Relaxed structures: P4/mmm TiAl(110) on Fd-3m MgAl2O4(100)

2 cells of TiAl(110) on 1 of MgAl2O4(100), with [1-11] along [011]; the film is strained by +1.6% and −0.8% in the plane and −0.3% along its normal. The learned potential PET-MAD placed the film on the substrate, for up to three pairs of terminations. DFT then relaxed up to 6 Å on each side of the interface, with the rest of the substrate held and the rest of the film rigid, and the same atoms of each slab alone.

The strained slab of P4/mmm TiAl(110) alone (12 Al and 12 Ti atoms), relaxed in r2SCAN+rVV10:
24
Lattice="5.7005 0 0 0 5.7005 0 0 0 23.04" pbc="T T F"
Al 0.041 1.228 6.602
Ti 2.891 1.229 6.626
Ti 0.041 4.079 6.626
Al 2.891 4.078 6.602
Al 4.317 2.653 8.524
Al 1.467 5.503 8.524
Ti 1.467 2.652 8.586
Ti 4.318 5.503 8.586
Al 0.043 1.226 10.532
Ti 2.893 1.227 10.547
Ti 0.043 4.077 10.547
Al 2.893 4.077 10.532
Ti 1.469 2.652 12.493
Al 4.319 2.65 12.496
Al 1.469 5.5 12.496
Ti 4.319 5.503 12.493
Ti 2.893 1.225 14.449
Ti 0.043 4.076 14.449
Al 0.043 1.224 14.491
Al 2.893 4.074 14.491
Ti 1.462 2.652 16.412
Al 4.315 2.651 16.416
Al 1.464 5.501 16.416
Ti 4.312 5.503 16.412
